Relaxed structures: amorphous La65Zr18Al17 oxide

A learned potential made each cell by melting and quenching, and DFT then relaxed it at 0 K.

A cell of the glass, with its volume free (Al7La25O62Zr7), relaxed in r2SCAN+rVV10:
101
Lattice="11.5232 0 0 0 11.5232 0 0 0 11.5232" pbc="T T T"
O 7.637 7.149 0.108
La 5.782 1.213 0.161
O 2.699 0.865 0.506
La 0.782 8.316 0.613
La 5.635 8.682 0.633
O 3.11 9.255 0.67
La 6.389 5.019 0.804
O 9.611 9.718 0.812
O 4.577 3.253 0.883
O 4.593 6.401 1.077
Zr 8.985 0.163 1.215
O 8.876 4.558 1.222
O 7.012 10.754 1.152
O 10.265 7.069 1.416
O 7.634 1.713 1.586
O 10.634 1.284 1.714
O 1.999 3.991 1.695
La 11.461 5.095 1.731
Zr 3.147 2.26 2.07
O 1.595 6.838 2.363
O 4.713 0.99 2.583
La 3.057 10.543 2.558
La 8.85 8.538 2.817
O 5.17 9.514 2.846
O 0.778 9.715 2.792
La 3.496 5.646 2.993
La 8.72 3.118 3.085
O 6.46 4.359 3.158
O 6.884 7.183 3.236
O 9.098 10.985 3.168
O 1.829 1.205 3.29
La 6.671 11.442 3.434
La 11.233 0.227 3.829
O 3.455 3.424 3.906
Al 7.007 5.713 4.137
O 11.486 5.417 4.321
O 10.563 2.532 4.446
La 1.074 8.027 4.427
O 7.448 1.933 4.628
O 10.115 8.05 4.718
O 3.183 9.38 4.716
O 7.326 9.587 4.703
O 8.558 5.246 4.785
La 1.177 3.304 4.889
La 5.431 8.362 4.901
La 5.439 3.03 5.043
O 2.831 6.382 5.022
O 5.682 5.827 5.331
Zr 10.173 6.1 5.744
O 10.063 0.255 6.082
O 1.369 1.318 6.196
La 2.94 10.92 6.34
O 4.649 1.146 6.405
La 9.209 2.46 6.491
La 8.768 9.648 6.476
Al 2.309 5.957 6.622
O 0.859 9.937 6.554
O 0.757 6.787 6.753
O 1.836 4.316 7.026
O 10.217 4.539 7.035
Al 5.227 5.603 7.015
O 4.674 3.95 7.215
O 6.672 8.437 7.22
O 9.607 7.468 7.328
O 7.044 2.55 7.354
Zr 0.023 0.293 7.511
O 3.798 6.584 7.529
Al 5.966 1.183 7.581
O 6.846 11.231 7.564
O 6.705 5.404 7.933
O 4.04 9.567 8.003
La 2.9 2.481 8.069
O 10.916 2.018 8.322
La 0.266 8.364 8.329
O 10.368 10.292 8.35
O 1.859 0.345 8.638
Al 3.855 7.908 8.732
Zr 6.072 9.789 8.753
La 7.889 7.087 8.912
Zr 6.196 3.691 8.968
O 5.203 1.81 9.105
La 11.422 4.447 9.075
O 2.318 8.056 9.538
O 7.902 9.427 9.559
O 5.339 7.947 9.679
O 1.823 3.299 9.905
O 5.031 4.77 10.105
O 9.313 5.453 10.237
O 10.221 7.937 10.275
Zr 9.743 10.01 10.315
La 2.871 10.524 10.272
O 5.259 10.686 10.457
O 7.464 3.341 10.554
O 0.4 10.271 10.66
O 9.527 0.44 10.784
O 10.639 3.283 11.004
La 0.318 1.352 11.094
Al 9.04 3.921 11.118
La 2.97 4.975 11.149
O 0.793 5.877 11.171
Al 9.374 6.84 11.437

A cell of the glass, with its volume free (Al6La26O62Zr7), relaxed in r2SCAN+rVV10:
101
Lattice="11.618 0 0 0 11.618 0 0 0 11.618" pbc="T T T"
O 8.24 5.505 0.013
Al 4.006 11.426 0.039
La 9.987 2.217 0.169
La 1.408 8.784 0.203
La 8.767 7.826 0.534
La 3.72 3.114 0.623
O 5.745 4.352 0.69
O 6.176 7.735 0.655
O 10.538 4.344 0.758
O 4.898 1.115 0.852
O 7.784 1.349 0.894
O 2.918 5.279 0.925
O 2.739 10.726 1.027
O 10.76 9.039 1.337
La 0.724 5.16 1.806
Zr 5.871 9.47 1.751
La 4.858 6.191 2.045
La 1.252 0.661 2.21
O 10.574 1.19 2.211
O 1.839 2.975 2.16
La 8.978 10.993 2.235
La 8.629 4.721 2.304
O 7.742 8.906 2.251
Zr 6.23 1.646 2.436
O 6.591 11.209 2.552
O 9.885 6.784 2.783
O 1.487 7.48 2.806
O 4.598 8.553 2.923
O 4.702 3.083 2.967
O 7.535 2.966 3.15
O 6.804 5.952 3.31
Zr 11.192 8.43 3.291
O 0.687 10.177 3.392
O 10.305 3.672 3.739
Al 10.441 1.939 3.844
O 3.171 0.611 3.928
O 9.546 9.515 3.941
La 2.871 9.758 4.005
Al 2.19 6.643 4.237
La 2.774 3.379 4.266
O 1.161 5.226 4.297
O 3.753 5.802 4.265
La 7.953 7.658 4.333
O 9.199 0.8 4.426
O 6.182 1.235 4.562
O 0.382 1.445 4.568
La 6.372 4.032 5.057
O 11.034 7.799 5.347
Al 7.74 1.045 5.392
O 2.341 7.91 5.446
Zr 4.406 0.799 5.506
O 8.521 5.656 5.531
La 10.79 5.148 5.571
O 4.53 10.351 5.621
O 4.405 2.889 6.008
La 10.044 10.394 6.006
O 7.681 11.092 6.202
O 7.826 2.53 6.309
O 6.756 8.267 6.416
Zr 0.626 1.279 6.625
La 4.277 7.052 6.633
O 2.679 1.088 6.72
O 11.481 3.143 6.763
O 5.881 5.47 6.822
O 0.752 10.551 6.855
Zr 6.087 10.134 7.062
O 10.381 0.672 7.319
O 5.206 0.437 7.517
La 0.519 7.974 7.45
La 7.876 6.374 7.649
O 10.529 6.204 7.882
La 9.376 2.69 8.004
O 2.374 6.629 7.983
O 4.482 9.053 8.055
O 9.778 9.455 8.23
La 2.758 10.757 8.296
La 4.222 2.416 8.406
O 1.067 1.106 8.745
O 6.941 10.128 8.96
O 8.239 4.528 9.113
Al 8.464 9.349 9.394
La 10.937 11.194 9.453
O 1.057 9.596 9.629
O 5.298 5.878 9.728
O 8.049 7.682 9.749
O 9.022 1.231 9.828
O 11.157 3.321 9.805
O 5.956 2.785 9.918
O 3.752 0.432 10.039
Al 1.007 2.322 10.006
O 2.497 3.299 10.046
La 2.671 5.859 10.13
La 5.446 8.283 10.125
La 10.329 5.456 10.159
La 6.866 0.568 10.496
Zr 6.647 4.653 10.538
O 3.335 7.879 11.003
O 8.889 10.086 10.953
O 0.582 6.55 11.157
O 0.507 1.266 11.378
O 5.38 10.293 11.537

A cell of the glass, with its volume free (Al7La25O62Zr7), relaxed in r2SCAN+rVV10:
101
Lattice="11.5669 0 0 0 11.5669 0 0 0 11.5669" pbc="T T T"
Zr 5.718 8.664 0.104
O 6.271 10.586 0.087
O 3.095 3.641 0.194
O 10.674 5.649 0.219
O 4.067 0.778 0.454
La 8.648 10.536 0.495
O 11.072 11.186 0.461
O 2.509 6.82 0.632
O 10.161 2.607 0.657
La 0.151 7.734 0.853
O 7.617 8.368 0.863
La 4.656 4.987 1.104
O 7.568 4.876 1.247
O 5.257 7.18 1.408
O 7.373 0.998 1.462
Zr 5.464 0.087 1.799
La 2.34 1.942 1.764
O 1.258 9.613 1.858
La 10.455 4.42 2.159
O 4.957 9.743 2.22
Al 11.543 10.836 2.156
O 1.168 3.766 2.6
La 3.201 7.999 2.685
O 9.669 6.95 2.792
O 9.837 10.661 2.783
Al 7.219 4.266 2.864
O 0.84 6.568 2.875
O 0.767 0.591 2.99
O 5.635 3.526 2.953
La 7.339 7.601 3.065
O 3.895 0.901 3.247
O 8.663 3.376 3.344
O 3.497 5.603 3.307
La 8.548 1.086 3.645
O 6.405 0.142 3.789
Zr 1.692 5.072 4.05
O 7.161 5.499 4.117
Zr 10.916 6.96 4.328
O 5.186 7.665 4.263
O 11.066 4.894 4.572
O 0.002 8.858 4.55
La 2.192 0.161 4.779
O 2.907 9.477 4.783
La 5.356 9.899 4.929
La 5.327 2.036 4.968
O 7.629 9.075 5.023
La 5.046 5.656 5.212
O 1.43 6.801 5.401
La 9.855 10.08 5.388
O 7.456 2.131 5.605
O 9.93 0.73 5.722
La 8.853 4.224 5.748
O 2.683 4.542 5.812
O 9.551 7.01 5.938
Zr 1.491 8.793 6.075
O 4.431 0.189 6.161
O 2.084 1.935 6.32
O 0.702 10.649 6.465
Al 3.015 3.262 6.989
O 4.775 3.516 7.01
O 7.392 5.395 7.014
O 5.277 6.947 7.244
La 7.543 8.036 7.225
La 0.054 1.37 7.376
Al 10.302 6.738 7.517
O 0.083 7.86 7.486
O 9.401 2.733 7.584
O 2.778 8.328 7.61
O 8.947 10.109 7.615
O 5.564 9.796 7.658
La 8.073 0.812 7.786
O 10.746 5.092 7.788
La 1.855 5.99 7.752
Al 4.794 11.427 7.874
O 5.924 1.063 8.506
O 2.448 3.651 8.617
Zr 4.518 8.228 8.613
La 5.946 4.979 8.665
O 9.225 7.366 8.727
Al 9.874 3.911 8.792
O 3.456 11.53 9.008
La 10.815 9.389 9.131
O 0.065 0.045 9.244
O 3.714 6.46 9.435
O 11.149 2.95 9.541
O 8.494 4.422 9.762
O 1.166 6.299 9.877
O 6.338 7.677 9.88
La 4.019 2.139 10.034
O 8.949 0.831 10.275
Al 2.519 7.385 10.533
O 1.254 8.771 10.464
O 3.868 8.81 10.584
O 5.72 3.654 10.65
La 2.235 10.78 10.828
Zr 10.945 1.286 10.852
La 1.073 4.316 10.852
La 8.634 6.639 10.969
O 9.916 8.656 11.122
O 1.433 1.548 11.189
La 7.812 2.758 11.429

A cell of the glass, with its volume free (Al7La25O62Zr7), relaxed in r2SCAN+rVV10:
101
Lattice="11.5178 0 0 0 11.5178 0 0 0 11.5178" pbc="T T T"
La 9.946 4.564 0.08
La 10.832 9.439 0.217
O 7.068 6.71 0.411
O 9.869 7.176 0.565
O 4.831 11.378 0.652
O 1.382 10.953 0.79
O 3.362 3.594 0.886
O 7.8 0.404 0.985
O 0.45 3.688 0.983
O 9.959 1.931 1.169
O 4.705 6.333 1.445
La 2.848 7.769 1.507
O 7.772 9.341 1.631
O 1.586 5.95 1.777
O 5.666 2.523 2.122
Al 8.305 10.844 2.315
Al 10.521 1.022 2.548
O 10.083 10.857 2.528
La 7.973 2.896 2.648
O 9.587 4.683 2.596
La 10.873 6.82 2.595
O 0.751 1.206 2.693
La 6.963 7.435 2.734
La 4.265 4.434 2.83
O 0.543 8.88 2.753
La 5.216 0.287 2.862
O 3.285 9.98 2.897
Zr 1.383 10.686 2.863
La 0.296 3.616 3.393
O 7.439 0.001 3.696
O 5.698 9.253 3.721
O 9.866 1.983 3.817
O 3.439 7.346 3.884
O 9.052 7.424 3.99
O 6.17 5.591 4.151
Al 4.036 8.941 4.212
O 2.495 4.01 4.285
O 11.485 5.682 4.544
O 1.694 11.134 4.805
O 4.842 1.765 4.883
O 7.603 3.019 5.011
La 10.514 8.953 5.407
La 2.42 1.87 5.508
La 9.341 5.379 5.495
La 2.03 6.257 5.487
La 6.618 10.299 5.692
Al 6.126 2.502 5.878
O 0.124 2.698 5.878
O 3.91 9.543 5.863
La 9.428 1.741 6.073
Zr 5.904 5.974 6.076
O 1.164 8.327 6.158
O 6.333 7.986 6.355
O 8.684 9.852 6.42
Zr 2.017 10.131 6.644
O 10.067 7.207 6.813
O 6.817 1.182 6.904
O 5.621 3.932 6.891
O 4.081 6.374 6.862
O 11.489 10.775 6.865
O 7.661 5.803 7.01
O 2.883 0.313 7.322
O 9.391 3.673 7.347
O 2.521 2.824 7.606
O 1.514 5.535 7.7
La 8.261 7.979 8.018
La 4.713 8.454 8.105
La 0.166 3.688 8.269
Al 7.2 0.324 8.386
O 6.45 10.228 8.373
O 8.982 0.536 8.451
La 3.665 4.621 8.451
O 2.529 9.265 8.54
Al 2.473 1.394 8.651
Zr 10.762 11.12 8.712
La 7.543 4.328 8.812
O 0.798 0.907 9.057
O 6.014 6.766 9.051
La 0.895 7.404 9.078
O 10.879 9.237 9.292
O 8.777 5.992 9.792
O 6.898 0.986 9.983
O 1.902 3.308 10.042
O 3.422 1.01 10.057
O 10.246 2.758 10.101
O 5.421 4.383 10.184
O 0.275 5.476 10.327
O 8.345 8.781 10.312
O 3.18 6.113 10.413
La 3.024 10.326 10.748
O 10.367 0.004 10.798
Zr 8.796 1.479 10.928
Zr 5.262 6.371 10.937
O 4.717 8.55 10.859
Al 8.47 7.212 11.034
La 6.632 10.115 11.149
O 1.381 8.454 11.21
La 5.111 2.268 11.335
La 0.715 1.637 11.428
O 7.87 3.225 11.433
Zr 1.894 4.782 11.491

A cell of the glass, with its volume free (Al6La26O62Zr7), relaxed in r2SCAN+rVV10:
101
Lattice="11.5908 0 0 0 11.5908 0 0 0 11.5908" pbc="T T T"
O 7.001 11.457 0.03
La 11.286 3.652 0.184
O 10.46 9.493 0.204
O 2.519 0.01 0.402
O 9.98 0.956 0.436
O 8.026 8.078 0.539
O 5.137 9.574 0.576
Zr 8.558 5.845 0.671
La 2.658 5.465 0.897
La 2.881 9.159 0.964
O 9.234 3.892 1.142
O 10.204 7.026 1.225
O 1.495 7.433 1.4
Al 9.5 8.747 1.532
O 4.929 5.98 1.669
O 4.911 0.436 1.874
Zr 6.425 10.659 1.874
O 8.73 10.468 1.982
Al 9.958 0.228 2.051
O 7.218 2.445 2.124
O 2.871 3.138 2.092
La 5.162 3.333 2.24
O 0.607 4.68 2.187
O 0.041 11.332 2.463
La 2.658 0.813 2.614
O 8.223 5.636 2.729
O 6.666 8.869 2.979
Zr 8.64 3.442 3.134
O 9.553 1.516 3.195
La 10.793 6.262 3.331
O 10.056 8.608 3.262
O 2.706 10.122 3.272
La 5.974 6.74 3.549
O 6.916 11.493 3.754
La 1.813 4.009 4.125
La 0.523 9.533 4.253
O 4.631 1.947 4.394
O 3.972 4.949 4.386
O 4.186 8.136 4.438
La 8.274 9.734 4.42
O 10.256 3.883 4.457
O 1.595 1.711 4.596
O 7.349 3.872 4.634
O 1.022 7.122 4.737
Al 5.751 0.643 4.787
Al 3.609 9.747 4.764
La 10.885 1.47 5.078
O 10.363 10.693 5.442
O 4.711 10.949 5.395
O 10.022 6.628 5.674
La 5.395 3.653 5.928
O 2.282 10.058 5.936
La 3.45 6.689 5.971
O 5.879 6.179 6.079
O 1.465 4.986 6.325
O 6.448 1.099 6.363
La 8.905 4.604 6.408
O 7.475 8.873 6.544
La 2.869 1.019 6.617
Zr 0.185 6.617 6.609
O 9.543 2.112 6.926
O 0.311 8.533 7.174
O 0.737 1.856 7.281
O 4.586 8.486 7.406
O 3.629 3.048 7.466
La 9.835 9.555 7.495
O 7.046 3.582 7.634
Zr 6.485 7.366 7.634
La 5.831 10.505 7.666
Zr 7.692 1.646 7.951
O 10.796 5.418 8.055
O 8.075 6.18 8.142
O 2.297 6.732 8.265
La 2.353 9.28 8.292
O 8.151 11.195 8.299
La 1.632 4.034 8.538
O 3.715 11.255 8.549
Zr 10.798 1.519 8.6
O 5.219 6.337 8.995
O 10.908 11.168 9.004
Al 9.554 6.255 9.065
O 9.879 7.985 9.295
O 6.734 8.798 9.332
O 6.283 1.517 9.383
O 9.092 2.242 9.493
Al 3.514 6.363 9.474
La 5.635 3.976 9.638
O 0.446 2.239 10.008
O 3.437 4.676 9.988
O 1.471 9.362 10.493
La 8.467 9.98 10.497
O 9.79 5.511 10.634
O 0.994 5.208 10.805
O 3.473 7.355 10.904
La 4.654 0.51 10.98
La 0.078 7.459 10.982
O 6.943 5.299 11.212
La 5.846 7.498 11.213
La 0.353 11.304 11.243
La 7.878 2.084 11.521
O 5.286 2.687 11.584

A cell of the glass, with its volume free (Al7La25O62Zr7), relaxed in r2SCAN+rVV10:
101
Lattice="11.6183 0 0 0 11.6183 0 0 0 11.6183" pbc="T T T"
La 3.858 0.574 0.031
O 4.101 6.074 0.086
La 7.842 1.047 0.416
O 1.323 0.821 0.463
La 4.797 3.901 0.532
O 1.87 8.224 0.521
La 1.346 3.47 0.712
Al 5.545 6.881 0.687
Zr 1.108 10.315 0.877
O 8.992 10.606 0.868
O 5.812 11.248 0.867
O 4.712 8.453 1.01
O 11.043 9.006 1.038
La 8.297 4.437 1.156
O 9.407 2.384 1.605
O 6.537 2.823 1.618
O 0.568 5.551 1.649
O 9.668 6.252 1.752
O 3.548 1.869 1.887
O 2.889 10.682 1.887
O 6.191 5.945 2.037
O 3.194 4.535 2.286
La 2.628 6.812 2.315
O 7.419 8.621 2.323
O 0.361 11.182 2.633
La 9.636 9.324 2.931
Zr 2.111 0.712 2.98
O 1.195 2.759 3.013
La 4.979 9.93 3.061
Zr 10.98 5.908 3.318
La 10.558 1.968 3.419
La 5.335 2.106 3.53
Zr 7.061 7.03 3.63
O 11.592 7.797 3.625
Al 2.338 3.989 3.765
O 9.911 4.218 3.838
O 6.513 0.066 3.868
O 3.126 8.266 3.979
O 3.788 0.23 4.089
O 9.413 11.432 4.151
O 1.395 5.438 4.252
O 8.981 7.243 4.363
O 5.961 8.311 4.607
O 3.613 3.354 4.809
O 1.23 0.914 4.892
O 6.768 5.406 4.942
O 7.043 2.49 5.122
Zr 7.828 0.59 5.225
La 1.43 7.923 5.47
La 8.615 4.264 5.823
La 11.234 11.215 5.824
O 9.613 1.833 5.865
Al 9.594 7.511 6.019
O 10.48 9.026 6.152
La 3.133 0.458 6.259
O 10.552 6.048 6.276
La 5.098 4.472 6.392
O 1.583 10.157 6.501
O 7.54 10.896 6.714
La 5.793 8.446 6.938
O 8.319 7.669 7.226
O 4.673 6.505 7.293
O 4.729 1.879 7.361
O 4.348 10.318 7.454
Al 9.488 1.767 7.646
O 1.673 7.314 7.801
O 2.356 3.972 7.931
O 7.356 4.662 7.888
O 10.439 0.32 8.027
O 7.771 1.855 8.009
La 0.361 5.25 8.033
O 10.305 3.222 8.247
La 9.025 9.803 8.338
La 6.163 0.041 8.515
La 2.379 9.565 8.606
O 2.414 0.827 8.729
Zr 3.513 2.641 8.831
O 4.9 4.163 8.959
O 6.809 9.124 8.968
Zr 6.822 3.295 9.316
La 3.391 6.062 9.312
La 7.839 6.562 9.35
O 3.881 8.241 9.811
La 0.376 1.014 9.853
Al 9.968 3.652 9.945
O 8.007 11.266 10.016
O 9.818 5.399 10.078
O 5.583 1.784 10.156
O 1.154 5.686 10.172
O 9.419 8.529 10.381
O 8.544 2.835 10.516
O 11.486 10.511 10.599
O 3.033 2.901 10.808
O 11.347 3.018 10.774
O 6.772 4.622 10.876
O 2.751 10.296 10.909
O 6.821 7.238 11.225
Al 3.413 8.709 11.426
Al 10.092 9.8 11.394
La 11.267 6.832 11.522
La 7.027 9.466 11.491
